Relaxed structures from a DFT study of these cases:
- tetrakis(tert-butoxo)hafnium adsorbed on a full inhibitor layer of butanal (bound by butanal → C4H7O* + ½ H2; 3.8 per nm²) on bare Ru(0001)
- the reaction Hf(OtBu)4 → C16H35HfO4* + H* (by C-H scission; Hf(OtBu)4 = tetrakis(tert-butoxo)hafnium) at a full inhibitor layer of butanal (bound by butanal → C4H7O* + ½ H2; 3.8 per nm²) on bare Ru(0001)
- the reaction Hf(OtBu)4 → Hf(OtBu)3* + OtBu* (Hf(OtBu)4 = tetrakis(tert-butoxo)hafnium) at a full inhibitor layer of butanal (bound by butanal → C4H7O* + ½ H2; 3.8 per nm²) on bare Ru(0001)
- the reaction [C4H7O]* + Hf(OtBu)4 → OtBu* + [C4H7O]Hf(OtBu)3* (Hf(OtBu)4 = tetrakis(tert-butoxo)hafnium) at a full inhibitor layer of butanal (bound by butanal → C4H7O* + ½ H2; 3.8 per nm²) on bare Ru(0001)
- tetrakis(tert-butoxo)hafnium adsorbed on a full inhibitor layer of butanal (bound by butanal → C4H7O* + ½ H2; 3.8 per nm²), less one molecule per cell, on bare Ru(0001)
- the reaction Hf(OtBu)4 → C16H35HfO4* + H* (by C-H scission; Hf(OtBu)4 = tetrakis(tert-butoxo)hafnium) at a full inhibitor layer of butanal (bound by butanal → C4H7O* + ½ H2; 3.8 per nm²), less one molecule per cell, on bare Ru(0001)
- the reaction Hf(OtBu)4 → Hf(OtBu)3* + OtBu* (Hf(OtBu)4 = tetrakis(tert-butoxo)hafnium) at a full inhibitor layer of butanal (bound by butanal → C4H7O* + ½ H2; 3.8 per nm²), less one molecule per cell, on bare Ru(0001)
- the reaction [C4H7O]* + Hf(OtBu)4 → OtBu* + [C4H7O]Hf(OtBu)3* (Hf(OtBu)4 = tetrakis(tert-butoxo)hafnium) at a full inhibitor layer of butanal (bound by butanal → C4H7O* + ½ H2; 3.8 per nm²), less one molecule per cell, on bare Ru(0001)

They can include metastable forms and reference structures, such as a clean host or a free molecule. Learned potentials proposed many of the starting structures, and made any amorphous part.

A slab (C36H71HfO9Ru100), relaxed in r2SCAN+rVV10 with the first 50 atoms held:
217
Lattice="13.485 0 0 -6.7425 11.6784 0 0 0 30" pbc="T T F"
Ru 0 1.557 6
Ru 2.697 1.557 6
Ru 5.394 1.557 6
Ru 8.091 1.557 6
Ru 10.788 1.557 6
Ru -1.349 3.893 6
Ru 1.348 3.893 6
Ru 4.045 3.893 6
Ru 6.742 3.893 6
Ru 9.439 3.893 6
Ru -2.697 6.229 6
Ru 0 6.229 6
Ru 2.697 6.229 6
Ru 5.394 6.229 6
Ru 8.091 6.229 6
Ru -4.046 8.564 6
Ru -1.349 8.564 6
Ru 1.348 8.564 6
Ru 4.045 8.564 6
Ru 6.742 8.564 6
Ru -5.394 10.9 6
Ru -2.697 10.9 6
Ru 0 10.9 6
Ru 2.697 10.9 6
Ru 5.394 10.9 6
Ru 1.348 0.779 8.126
Ru 4.045 0.779 8.126
Ru 6.742 0.779 8.126
Ru 9.439 0.779 8.126
Ru 12.136 0.779 8.126
Ru 0 3.114 8.126
Ru 2.697 3.114 8.126
Ru 5.394 3.114 8.126
Ru 8.091 3.114 8.126
Ru 10.788 3.114 8.126
Ru -1.349 5.45 8.126
Ru 1.348 5.45 8.126
Ru 4.045 5.45 8.126
Ru 6.742 5.45 8.126
Ru 9.439 5.45 8.126
Ru -2.697 7.786 8.126
Ru 0 7.786 8.126
Ru 2.697 7.786 8.126
Ru 5.394 7.786 8.126
Ru 8.091 7.786 8.126
Ru -4.046 10.121 8.126
Ru -1.349 10.121 8.126
Ru 1.348 10.121 8.126
Ru 4.045 10.121 8.126
Ru 6.742 10.121 8.126
Ru 2.706 1.549 10.249
Ru 5.395 1.549 10.249
Ru 10.783 1.555 10.227
Ru 1.357 3.888 10.248
Ru 6.728 3.881 10.25
Ru 9.44 3.88 10.236
Ru 5.388 6.223 10.245
Ru 8.078 6.243 10.238
Ru 6.751 8.543 10.244
Ru -1.354 8.567 10.229
Ru 4.049 8.564 10.246
Ru 5.389 10.889 10.227
Ru 0.011 1.557 10.266
Ru 8.087 1.551 10.277
Ru -1.346 3.879 10.257
Ru 4.042 3.873 10.261
Ru -2.705 6.234 10.262
Ru 0.009 6.22 10.25
Ru 2.695 6.231 10.254
Ru -4.052 8.559 10.27
Ru 1.348 8.556 10.254
Ru -5.394 10.895 10.262
Ru -2.695 10.907 10.273
Ru -0.015 10.908 10.252
Ru 2.686 10.905 10.262
Ru 1.352 0.756 12.273
Ru 6.719 0.786 12.299
Ru 12.148 0.785 12.258
Ru 2.723 3.095 12.309
Ru 5.352 3.095 12.295
Ru 8.045 3.143 12.295
Ru 10.78 3.086 12.298
Ru -1.364 5.42 12.26
Ru 1.366 5.439 12.324
Ru 4.063 5.417 12.274
Ru 6.769 5.411 12.298
Ru 9.38 5.443 12.284
Ru 0.017 7.751 12.291
Ru 2.717 7.796 12.307
Ru 8.084 7.797 12.301
Ru -4.079 10.092 12.294
Ru -1.331 10.086 12.31
Ru 1.349 10.126 12.283
Ru 4.1 10.148 12.265
Ru 6.687 10.113 12.32
Ru 9.403 0.746 12.383
Ru 0.023 3.09 12.372
Ru -2.705 7.718 12.373
Ru 5.347 7.745 12.416
Ru 4.065 0.775 12.543
O 8.071 4.69 13.904
C -1.308 8.219 14.103
O 5.301 10.04 14.071
H -0.251 7.69 14.151
H 3.212 8.492 14.162
C 10.432 1.533 14.294
O 10.546 2.852 14.297
H -1.18 5.634 14.326
C 4.154 7.878 14.292
O -1.301 9.51 14.307
C 1.182 3.971 14.359
O 1.209 5.279 14.376
C 5.317 8.717 14.383
H 1.333 9.811 14.367
H -5.329 11.365 14.443
H 11.367 0.954 14.461
H 2.175 3.464 14.466
C -2.387 7.381 14.517
H -3.9 10.308 14.481
C 3.331 0.72 14.606
C 9.228 0.83 14.581
C 0.019 3.176 14.573
C 4.717 0.477 14.739
H 8.367 1.465 14.795
H -0.881 3.734 14.793
H 5.603 4.877 14.807
H -2.873 5.293 14.757
H 7.298 6.925 14.806
H -1.726 11.124 14.805
H -0.309 1.048 14.905
H 3.614 5.851 14.865
C -2.049 5.983 14.937
C -4.339 11.241 14.908
H 3.004 1.69 14.97
H -3.153 7.897 15.094
H 6.095 8.443 15.094
H 6.276 3.291 15.152
H 3.476 10.719 15.231
C 7.705 4.877 15.298
C 3.959 6.787 15.325
C 1.342 10.386 15.321
H 0.412 10.955 15.34
O 5.56 1.31 15.438
C 0.135 1.916 15.4
C 2.557 11.273 15.441
H 1.188 1.671 15.518
C 6.299 4.338 15.452
C 7.794 6.364 15.603
H 8.834 6.684 15.655
H 4.918 6.579 15.803
H 1.949 7.322 15.907
H 8.542 3.03 16.068
H 9.664 4.383 16.118
H 1.302 9.623 16.099
C 8.621 4.103 16.226
C -1.577 5.888 16.388
C 2.933 7.216 16.371
C -4.532 11 16.403
H 5.961 4.415 16.491
H -0.689 6.505 16.546
H 2.62 11.611 16.484
H 3.609 3.946 16.642
H 7.313 6.594 16.558
H -5.121 10.096 16.581
H 11.925 2.379 16.653
H -1.33 4.859 16.656
C -0.513 2.093 16.77
H 3.213 8.172 16.824
H 1.688 0.16 16.869
H -3.565 10.887 16.891
H 2.495 2.606 16.959
H -2.364 6.237 17.061
H 2.849 6.47 17.164
H -2.573 8.72 17.24
H -0.479 1.166 17.349
H -0.015 2.875 17.348
H 8.306 4.314 17.252
Hf 5.855 1.036 17.396
C 2.933 3.511 17.382
H 2.125 4.222 17.573
H -0.079 8.654 17.555
H 10.29 1.332 17.814
O -1.389 10.941 17.935
O 7.674 1.351 17.974
H 9.839 3.015 18.105
O 4.736 2.27 18.329
C -2.642 8.921 18.311
H -3.592 9.415 18.518
C 9.909 2.029 18.56
H 4.973 4.898 18.575
C -0.17 8.991 18.589
C 3.686 3.164 18.661
H -2.628 7.968 18.844
H 0.694 9.611 18.829
C -1.464 9.78 18.758
C 8.558 1.549 19.077
H 2.437 11.16 19.102
H 2.37 1.542 19.201
H -0.164 8.113 19.239
C 4.304 4.41 19.286
H 10.63 2.078 19.379
H 7.759 3.513 19.488
C 2.765 2.457 19.649
H 3.528 5.123 19.574
C 8.751 0.214 19.789
H 1.925 3.098 19.925
C 7.935 2.575 20.018
H 4.879 4.141 20.174
C -1.672 10.228 20.201
H 1.055 11.511 20.153
H -2.579 10.833 20.271
H 6.976 2.213 20.396
H -0.831 10.829 20.549
H 9.425 0.325 20.641
H 3.314 2.191 20.555
H 8.592 2.773 20.868
H -1.777 9.367 20.864

A slab (C36H71HfO9Ru100), relaxed in r2SCAN+rVV10 with the first 50 atoms held:
217
Lattice="13.485 0 0 -6.7425 11.6784 0 0 0 30" pbc="T T F"
Ru 0 1.557 6
Ru 2.697 1.557 6
Ru 5.394 1.557 6
Ru 8.091 1.557 6
Ru 10.788 1.557 6
Ru -1.349 3.893 6
Ru 1.348 3.893 6
Ru 4.045 3.893 6
Ru 6.742 3.893 6
Ru 9.439 3.893 6
Ru -2.697 6.229 6
Ru 0 6.229 6
Ru 2.697 6.229 6
Ru 5.394 6.229 6
Ru 8.091 6.229 6
Ru -4.046 8.564 6
Ru -1.349 8.564 6
Ru 1.348 8.564 6
Ru 4.045 8.564 6
Ru 6.742 8.564 6
Ru -5.394 10.9 6
Ru -2.697 10.9 6
Ru 0 10.9 6
Ru 2.697 10.9 6
Ru 5.394 10.9 6
Ru 1.348 0.779 8.126
Ru 4.045 0.779 8.126
Ru 6.742 0.779 8.126
Ru 9.439 0.779 8.126
Ru 12.136 0.779 8.126
Ru 0 3.114 8.126
Ru 2.697 3.114 8.126
Ru 5.394 3.114 8.126
Ru 8.091 3.114 8.126
Ru 10.788 3.114 8.126
Ru -1.349 5.45 8.126
Ru 1.348 5.45 8.126
Ru 4.045 5.45 8.126
Ru 6.742 5.45 8.126
Ru 9.439 5.45 8.126
Ru -2.697 7.786 8.126
Ru 0 7.786 8.126
Ru 2.697 7.786 8.126
Ru 5.394 7.786 8.126
Ru 8.091 7.786 8.126
Ru -4.046 10.121 8.126
Ru -1.349 10.121 8.126
Ru 1.348 10.121 8.126
Ru 4.045 10.121 8.126
Ru 6.742 10.121 8.126
Ru 10.782 1.56 10.227
Ru 1.351 3.891 10.234
Ru 6.732 3.883 10.244
Ru 9.445 3.881 10.237
Ru 5.394 6.22 10.249
Ru 8.081 6.24 10.24
Ru -1.352 8.568 10.23
Ru 4.049 8.566 10.241
Ru 6.755 8.55 10.248
Ru 5.394 10.887 10.233
Ru 0.012 1.562 10.256
Ru 2.697 1.554 10.266
Ru 5.396 1.552 10.257
Ru 8.089 1.55 10.259
Ru -1.345 3.885 10.261
Ru 4.045 3.885 10.264
Ru -2.706 6.236 10.267
Ru 0.007 6.229 10.257
Ru 2.694 6.228 10.25
Ru -4.052 8.562 10.255
Ru 1.346 8.558 10.26
Ru -5.396 10.891 10.275
Ru -2.7 10.893 10.25
Ru -0.012 10.903 10.253
Ru 2.691 10.908 10.266
Ru 1.366 0.733 12.299
Ru 4.041 0.78 12.299
Ru 6.719 0.794 12.292
Ru 12.15 0.785 12.266
Ru 2.727 3.081 12.334
Ru 5.367 3.076 12.301
Ru 8.048 3.137 12.295
Ru 10.796 3.087 12.31
Ru -1.357 5.432 12.276
Ru 1.364 5.449 12.317
Ru 4.068 5.429 12.278
Ru 6.782 5.41 12.304
Ru 9.389 5.444 12.292
Ru 0.014 7.776 12.302
Ru 2.721 7.791 12.3
Ru 8.098 7.806 12.301
Ru -4.074 10.119 12.3
Ru -1.36 10.131 12.33
Ru 1.35 10.131 12.293
Ru 4.109 10.138 12.269
Ru 6.705 10.12 12.346
Ru 9.415 0.753 12.373
Ru 0.032 3.071 12.373
Ru -2.705 7.741 12.367
Ru 5.356 7.745 12.396
O 8.058 4.6 13.904
C -1.357 8.372 14.14
O 5.282 10 14.085
C 1.32 3.86 14.211
H -0.274 7.902 14.171
H 3.227 8.395 14.196
C 10.496 1.505 14.292
O 10.612 2.821 14.313
H 2.358 3.359 14.28
O 1.311 5.164 14.349
H -1.097 5.717 14.325
C 4.189 7.814 14.287
O -1.417 9.663 14.34
H 1.52 9.722 14.252
H 11.445 0.922 14.413
C 5.328 8.679 14.39
C 0.228 2.998 14.55
C -2.38 7.446 14.515
C 9.294 0.796 14.583
H 5.566 4.495 14.742
H 3.701 5.738 14.706
H 1.433 1.236 14.813
H 8.438 1.432 14.804
H -2.769 5.35 14.825
H -0.648 3.514 14.94
H 7.046 6.707 14.879
C -1.958 6.07 14.951
H 5.385 0.33 15.148
H 6.375 2.97 15.141
H -3.206 7.89 15.064
H 6.131 8.413 15.077
C 4.048 6.641 15.234
C 1.427 10.295 15.211
H -3.388 10.759 15.217
H 0.471 10.808 15.21
H -0.246 1.013 15.265
C 0.575 1.733 15.298
C 7.649 4.693 15.3
H 3.548 10.704 15.272
C 6.289 4.025 15.414
C 2.598 11.224 15.422
C 7.633 6.176 15.631
H 8.652 6.57 15.603
H 5.025 6.402 15.655
H 2.056 7.109 15.929
H 8.677 2.921 16.035
H 1.387 9.497 15.958
H 9.632 4.392 16.14
C 5.307 0.463 16.229
C 8.625 3.99 16.226
C 3.05 6.943 16.348
C -3.628 10.948 16.269
H -4.558 11.521 16.276
H 5.911 4.073 16.438
C -1.436 6.041 16.39
H -0.583 6.715 16.503
H -4.677 9.057 16.504
H 2.582 11.551 16.471
H 7.218 6.36 16.625
H -1.117 5.037 16.676
O 6.388 1.051 16.788
C 0.924 2.068 16.752
H 1.858 2.634 16.807
C 4.228 0.045 16.896
H 3.351 7.833 16.909
H 2.979 6.102 17.043
H -2.979 9.015 17.023
C -3.884 9.629 16.996
H -2.221 6.362 17.081
H 0.133 2.678 17.195
H 11.054 2.901 17.329
H 8.283 4.148 17.254
H 11.389 0.445 17.416
H 1.036 1.171 17.364
H -0.514 9.791 17.911
H 4.187 0.204 17.975
H 4.167 3.47 17.982
H -4.197 9.806 18.029
H 5.699 5.459 18.225
O 9.115 1.442 18.411
C 10.984 2.935 18.419
H 1.201 9.787 18.379
C 11.288 0.453 18.503
Hf 7.187 1.447 18.533
H 10.338 3.77 18.697
C 0.188 9.534 18.709
H -1.505 3.116 18.83
H 4.099 11.185 18.817
H 12.287 0.528 18.939
C 10.417 1.623 18.949
H 0.146 8.455 18.879
C 4.1 3.43 19.071
O 6.466 3.101 19.207
C 5.692 5.355 19.312
H 3.896 2.396 19.362
H 3.259 4.049 19.39
O 6.622 0.02 19.677
C 5.407 3.908 19.701
H 6.665 5.664 19.697
H 4.928 6.024 19.714
H -2.283 10.173 19.675
C -0.152 10.308 19.98
C 10.303 1.665 20.471
C -1.557 9.966 20.462
H -1.629 8.91 20.728
H 1.878 10.288 20.709
H 9.873 0.733 20.843
H 9.656 2.492 20.774
H 11.281 1.805 20.936
C 0.878 10.039 21.07
C 5.365 3.752 21.218
H -1.809 10.566 21.338
H 0.869 8.987 21.362
H 5.211 2.704 21.479
H 4.554 4.342 21.65
H 6.308 4.084 21.656
H 0.664 10.647 21.95

A slab (C36H71HfO9Ru100), relaxed in r2SCAN+rVV10 with the first 50 atoms held:
217
Lattice="13.485 0 0 -6.7425 11.6784 0 0 0 30" pbc="T T F"
Ru 0 1.557 6
Ru 2.697 1.557 6
Ru 5.394 1.557 6
Ru 8.091 1.557 6
Ru 10.788 1.557 6
Ru -1.349 3.893 6
Ru 1.348 3.893 6
Ru 4.045 3.893 6
Ru 6.742 3.893 6
Ru 9.439 3.893 6
Ru -2.697 6.229 6
Ru 0 6.229 6
Ru 2.697 6.229 6
Ru 5.394 6.229 6
Ru 8.091 6.229 6
Ru -4.046 8.564 6
Ru -1.349 8.564 6
Ru 1.348 8.564 6
Ru 4.045 8.564 6
Ru 6.742 8.564 6
Ru -5.394 10.9 6
Ru -2.697 10.9 6
Ru 0 10.9 6
Ru 2.697 10.9 6
Ru 5.394 10.9 6
Ru 1.348 0.779 8.126
Ru 4.045 0.779 8.126
Ru 6.742 0.779 8.126
Ru 9.439 0.779 8.126
Ru 12.136 0.779 8.126
Ru 0 3.114 8.126
Ru 2.697 3.114 8.126
Ru 5.394 3.114 8.126
Ru 8.091 3.114 8.126
Ru 10.788 3.114 8.126
Ru -1.349 5.45 8.126
Ru 1.348 5.45 8.126
Ru 4.045 5.45 8.126
Ru 6.742 5.45 8.126
Ru 9.439 5.45 8.126
Ru -2.697 7.786 8.126
Ru 0 7.786 8.126
Ru 2.697 7.786 8.126
Ru 5.394 7.786 8.126
Ru 8.091 7.786 8.126
Ru -4.046 10.121 8.126
Ru -1.349 10.121 8.126
Ru 1.348 10.121 8.126
Ru 4.045 10.121 8.126
Ru 6.742 10.121 8.126
Ru 2.687 1.557 10.233
Ru 5.402 1.551 10.243
Ru 8.087 1.558 10.241
Ru 10.801 1.554 10.226
Ru 4.047 3.883 10.249
Ru 9.442 3.875 10.238
Ru 5.393 6.213 10.238
Ru 8.057 6.229 10.234
Ru -1.351 8.558 10.233
Ru 4.046 8.562 10.241
Ru -2.695 10.88 10.235
Ru -0.016 10.907 10.248
Ru 2.696 10.892 10.229
Ru 5.389 10.894 10.239
Ru 0.002 1.56 10.27
Ru -1.344 3.879 10.281
Ru 1.349 3.888 10.257
Ru 6.735 3.889 10.29
Ru -2.697 6.239 10.256
Ru 0.007 6.22 10.255
Ru 2.685 6.236 10.258
Ru 6.748 8.547 10.263
Ru -4.056 8.558 10.281
Ru 1.348 8.557 10.254
Ru -5.407 10.894 10.268
Ru 4.007 0.735 12.326
Ru 9.399 0.743 12.346
Ru 1.356 0.768 12.301
Ru 6.774 0.789 12.298
Ru 12.149 0.786 12.27
Ru 2.771 3.117 12.294
Ru 5.335 3.101 12.325
Ru 8.145 3.116 12.295
Ru 10.732 3.106 12.317
Ru -1.359 5.447 12.273
Ru 1.336 5.434 12.325
Ru 4.041 5.432 12.283
Ru 9.419 5.465 12.26
Ru 0.029 7.777 12.302
Ru 2.7 7.803 12.31
Ru 8.089 7.765 12.323
Ru -4.072 10.106 12.294
Ru -1.324 10.118 12.305
Ru 1.357 10.126 12.259
Ru 6.678 10.135 12.335
Ru 4.104 10.16 12.275
Ru -0.018 3.088 12.401
Ru 6.812 5.435 12.42
Ru -2.677 7.761 12.37
Ru 5.314 7.792 12.444
H 5.53 6.151 13.336
O 3.932 2.808 14.137
O 9.368 2.887 14.132
H 9.083 5.536 14.121
C -1.271 8.533 14.148
O 5.228 10.053 14.11
C 2.867 0.598 14.231
H 1.887 1.148 14.231
C 8.004 5.934 14.15
H -0.205 8.029 14.165
H 3.123 8.548 14.197
C 8.334 0.66 14.258
H 7.334 1.176 14.292
H -0.991 5.966 14.316
H 8.152 7.05 14.29
C 4.054 7.918 14.305
O -1.262 9.823 14.349
H -4.004 10.057 14.312
C 3.998 1.475 14.369
C 9.451 1.556 14.366
O 1.098 5.189 14.355
C 5.237 8.725 14.41
C 0.886 3.894 14.483
C -2.308 7.624 14.541
H 1.189 10.202 14.468
C -0.381 3.263 14.587
H 3.506 5.836 14.612
H -1.243 3.914 14.686
H 1.763 3.304 14.78
H 12.367 1.245 14.912
H 4.831 1.151 14.998
H 10.294 1.241 14.984
H -2.588 5.524 14.952
C -1.808 6.282 15.001
C -3.929 10.962 14.98
C 1.642 11.044 15.038
H 5.718 4.509 15.081
H -3.121 8.066 15.119
H 6.032 8.399 15.078
H 7.115 3.438 15.201
C 3.845 6.711 15.196
H 2.691 10.778 15.187
C -0.499 2.005 15.413
H -6.057 10.912 15.396
H 0.485 1.547 15.522
H -2.974 10.791 15.481
C 6.63 4.311 15.641
C 7.58 5.5 15.615
H 4.797 6.439 15.652
H 1.862 7.335 15.793
C -5.108 10.847 15.936
H 9.372 4.329 16.027
O 6.952 6.621 16.223
H -0.167 11.315 16.192
C 2.787 6.986 16.259
C -1.173 6.296 16.39
C 0.894 11.129 16.365
C 8.814 5.163 16.456
H 9.465 6.037 16.535
H -0.402 7.068 16.456
H -5.076 9.891 16.465
H -0.706 5.335 16.613
H 5.108 10.788 16.603
H 11.415 2.747 16.719
H 6.372 4.087 16.681
H -5.079 11.644 16.686
C -1.069 2.31 16.797
H 2.548 6.077 16.813
H 3.629 9.855 16.818
H 0.982 10.194 16.924
H 8.041 0.261 16.979
H 3.141 7.74 16.965
H -1.923 6.5 17.155
H -0.434 3.027 17.323
C 4.322 10.532 17.317
H 12.347 1.407 17.405
H 8.492 4.875 17.464
H -2.465 8.634 17.494
H 3.781 11.441 17.591
Hf 6.967 7.37 18.038
H -3.137 10.191 17.998
O 5.552 8.663 18.108
H 4.482 4.751 18.212
C -2.708 9.254 18.359
O 8.641 8.195 18.51
C 4.904 9.849 18.545
H 6.745 10.975 18.544
H 6.433 3.326 18.933
H -1.782 9.481 18.891
H -2.839 6.57 19.049
H 3.08 8.792 19.028
C 4.362 5.096 19.242
H 3.959 6.112 19.221
C 5.93 10.742 19.233
O 6.596 5.942 19.267
C -3.7 8.542 19.275
C 3.798 9.453 19.518
H 12.217 -0.001 19.564
H 3.639 4.447 19.741
C -3.11 7.258 19.85
H 3.264 10.336 19.876
C 6.311 3.68 19.958
C 5.707 5.081 19.963
H -4.597 10.373 19.985
H 6.35 10.234 20.104
H 7.291 3.693 20.438
H -2.217 7.466 20.443
H 4.22 8.93 20.378
C -4.135 9.476 20.4
H 5.669 2.976 20.492
H -3.847 6.765 20.488
H -4.86 8.977 21.047
H -3.278 9.776 21.007
C 5.564 5.603 21.389
H 5.162 6.618 21.376
H 6.538 5.622 21.881
H 4.891 4.971 21.971

A slab (C36H71HfO9Ru100), relaxed in r2SCAN+rVV10 with the first 50 atoms held:
217
Lattice="13.485 0 0 -6.7425 11.6784 0 0 0 30" pbc="T T F"
Ru 0 1.557 6
Ru 2.697 1.557 6
Ru 5.394 1.557 6
Ru 8.091 1.557 6
Ru 10.788 1.557 6
Ru -1.349 3.893 6
Ru 1.348 3.893 6
Ru 4.045 3.893 6
Ru 6.742 3.893 6
Ru 9.439 3.893 6
Ru -2.697 6.229 6
Ru 0 6.229 6
Ru 2.697 6.229 6
Ru 5.394 6.229 6
Ru 8.091 6.229 6
Ru -4.046 8.564 6
Ru -1.349 8.564 6
Ru 1.348 8.564 6
Ru 4.045 8.564 6
Ru 6.742 8.564 6
Ru -5.394 10.9 6
Ru -2.697 10.9 6
Ru 0 10.9 6
Ru 2.697 10.9 6
Ru 5.394 10.9 6
Ru 1.348 0.779 8.126
Ru 4.045 0.779 8.126
Ru 6.742 0.779 8.126
Ru 9.439 0.779 8.126
Ru 12.136 0.779 8.126
Ru 0 3.114 8.126
Ru 2.697 3.114 8.126
Ru 5.394 3.114 8.126
Ru 8.091 3.114 8.126
Ru 10.788 3.114 8.126
Ru -1.349 5.45 8.126
Ru 1.348 5.45 8.126
Ru 4.045 5.45 8.126
Ru 6.742 5.45 8.126
Ru 9.439 5.45 8.126
Ru -2.697 7.786 8.126
Ru 0 7.786 8.126
Ru 2.697 7.786 8.126
Ru 5.394 7.786 8.126
Ru 8.091 7.786 8.126
Ru -4.046 10.121 8.126
Ru -1.349 10.121 8.126
Ru 1.348 10.121 8.126
Ru 4.045 10.121 8.126
Ru 6.742 10.121 8.126
Ru 2.687 1.558 10.232
Ru 5.4 1.552 10.241
Ru 8.086 1.559 10.242
Ru 10.802 1.552 10.225
Ru 9.439 3.877 10.239
Ru 5.393 6.212 10.239
Ru 8.06 6.23 10.222
Ru -1.351 8.557 10.233
Ru 4.045 8.568 10.238
Ru -2.695 10.88 10.235
Ru -0.016 10.906 10.249
Ru 2.696 10.892 10.231
Ru 5.386 10.897 10.245
Ru -0.002 1.559 10.269
Ru -1.345 3.879 10.28
Ru 1.349 3.889 10.259
Ru 4.045 3.886 10.266
Ru 6.729 3.887 10.302
Ru -2.699 6.239 10.258
Ru 0.008 6.22 10.256
Ru 2.682 6.234 10.254
Ru 6.753 8.549 10.253
Ru -4.055 8.555 10.282
Ru 1.348 8.558 10.253
Ru -5.408 10.893 10.267
Ru 4.011 0.731 12.316
Ru 9.401 0.742 12.344
Ru 1.351 0.762 12.298
Ru 6.774 0.79 12.3
Ru 12.149 0.786 12.275
Ru 2.751 3.103 12.302
Ru 8.152 3.112 12.296
Ru 10.729 3.107 12.314
Ru -1.359 5.445 12.273
Ru 1.33 5.43 12.328
Ru 4.046 5.46 12.29
Ru 9.41 5.465 12.261
Ru 0.031 7.778 12.3
Ru 2.711 7.808 12.307
Ru 8.079 7.761 12.321
Ru -4.072 10.103 12.296
Ru -1.322 10.117 12.306
Ru 1.36 10.123 12.259
Ru 6.677 10.133 12.332
Ru 4.101 10.154 12.287
Ru -0.017 3.086 12.401
Ru 5.33 3.084 12.361
Ru 6.791 5.47 12.421
Ru -2.675 7.761 12.369
Ru 5.34 7.774 12.36
H 5.477 4.696 13.318
O 9.379 2.883 14.135
H 9.035 5.5 14.114
C -1.261 8.536 14.15
O 5.206 9.952 14.12
C 2.837 0.535 14.214
H 1.859 1.093 14.224
O 3.904 2.738 14.153
C 7.963 5.919 14.183
C 4.117 7.762 14.234
H -0.191 8.039 14.164
H 3.149 8.36 14.183
C 8.338 0.659 14.259
H 7.339 1.178 14.288
H -0.967 5.969 14.299
H 8.142 7.027 14.327
H -4.046 9.985 14.287
C 3.967 1.407 14.379
C 9.456 1.552 14.369
O 1.103 5.169 14.358
C 5.256 8.621 14.384
O -1.262 9.825 14.351
C 0.882 3.875 14.491
H 3.562 5.667 14.477
C -2.293 7.621 14.539
H 1.188 10.203 14.474
C -0.387 3.25 14.592
H -1.248 3.903 14.687
H 1.754 3.28 14.791
H 12.367 1.225 14.884
H -2.566 5.52 14.931
H 4.796 1.073 15.007
H 10.299 1.233 14.985
C -1.787 6.277 14.986
H 6.067 8.299 15.035
C -3.967 10.894 14.953
C 1.64 11.046 15.042
C 3.985 6.509 15.066
H -3.107 8.053 15.122
H 2.687 10.775 15.197
H 7.271 3.384 15.265
H 5.784 4.332 15.294
C -0.515 1.985 15.406
H 4.976 6.206 15.395
H -6.096 10.859 15.364
H 0.47 1.532 15.534
H -3.013 10.718 15.455
C 7.61 5.472 15.664
C 6.76 4.212 15.758
H 2.083 7.078 15.938
C -5.148 10.783 15.906
H 9.475 4.412 16.052
H -0.177 11.325 16.183
O 6.928 6.555 16.283
C 3.062 6.716 16.263
C -1.147 6.285 16.373
H -0.357 7.037 16.43
H -5.124 9.824 16.429
C 0.884 11.142 16.364
C 8.894 5.238 16.467
H 9.5 6.145 16.483
H -0.704 5.314 16.604
H 5.042 10.709 16.602
H 11.37 2.716 16.682
H -5.114 11.575 16.661
C -1.12 2.272 16.779
H 6.621 3.964 16.815
H 2.903 5.774 16.793
H 3.6 9.716 16.813
H 0.97 10.214 16.934
H 8.025 0.281 16.972
H 3.504 7.436 16.956
H -1.891 6.515 17.138
H -0.496 2.977 17.334
C 4.257 10.432 17.309
H 12.275 1.359 17.37
H 8.629 4.978 17.499
H -2.429 8.666 17.513
H 3.673 11.321 17.561
H -3.165 10.205 17.982
Hf 6.973 7.34 18.08
O 5.572 8.645 18.145
C -2.713 9.288 18.364
H 4.811 4.257 18.514
O 8.663 8.174 18.479
C 4.853 9.796 18.556
H 6.631 11.017 18.57
H -1.808 9.553 18.915
H 3.084 8.643 19.015
H -2.781 6.605 19.059
H 7.063 3.354 19.204
C 5.817 10.751 19.25
C -3.703 8.552 19.264
O 6.646 5.955 19.358
C 4.664 4.639 19.527
H 4.04 5.533 19.47
C 3.751 9.35 19.513
H 5.308 11.666 19.559
C -3.086 7.287 19.854
H 3.161 10.205 19.851
H -4.657 10.363 19.953
H 4.136 3.882 20.11
H 6.248 10.278 20.135
C 6.916 3.752 20.209
C 6.01 4.978 20.162
H 4.186 8.861 20.387
C -4.186 9.475 20.379
H -3.821 6.774 20.479
H -2.212 7.523 20.463
H 7.89 4.023 20.62
H 6.48 2.968 20.832
H -4.918 8.958 21.005
H -3.354 9.791 21.011
H 5.185 6.454 21.503
C 5.818 5.566 21.556
H 6.783 5.851 21.978
H 5.346 4.842 22.224
